Relaxed surfaces of Sc12Co7B16 (P6/mmm)

Miller indices refer to the conventional cell with roughly a = 6.4 Å, c = 11.5 Å. A slab's termination, or an adsorbate's site, needn't be the most stable one. Unless it was free, the lattice is the bulk crystal's, which may come from another functional.

A (0001) slab (16 B, 7 Co and 12 Sc atoms, net moment 10.4 μB), relaxed in r2SCAN with the first 12 atoms held:
35
Lattice="6.3777 0 0 -3.1889 5.5233 0 0 0 24.183" pbc="T T F"
Sc 0 0 10.971
Sc 3.189 0 10.971
Sc -1.594 2.762 10.971
Sc 1.594 2.762 10.971
B 1.606 0.927 12.737
B 4.772 0.927 12.737
B 3.189 1.841 12.727
B 0 1.855 12.737
B 0 3.682 12.727
B 3.189 3.669 12.737
B -1.583 4.596 12.737
B 1.583 4.596 12.737
Sc 0 0 7.497
Sc 3.189 0 7.494
Sc -1.594 2.762 7.494
Sc 1.594 2.762 7.494
B 1.595 0.921 9.195
B 4.783 0.921 9.195
B 0 1.842 9.195
B 3.189 1.841 9.193
B 0 3.682 9.193
B 3.189 3.682 9.195
B -1.594 4.602 9.195
B 1.594 4.602 9.195
Sc 3.189 0 14.442
Sc -1.594 2.762 14.442
Sc 1.594 2.762 14.442
Sc 0 0 14.606
Co 2.006 1.158 16.625
Co 4.372 1.158 16.625
Co 0 2.316 16.625
Co 3.189 3.207 16.625
Co -1.183 4.365 16.625
Co 1.183 4.365 16.625
Co 0 0 17.253
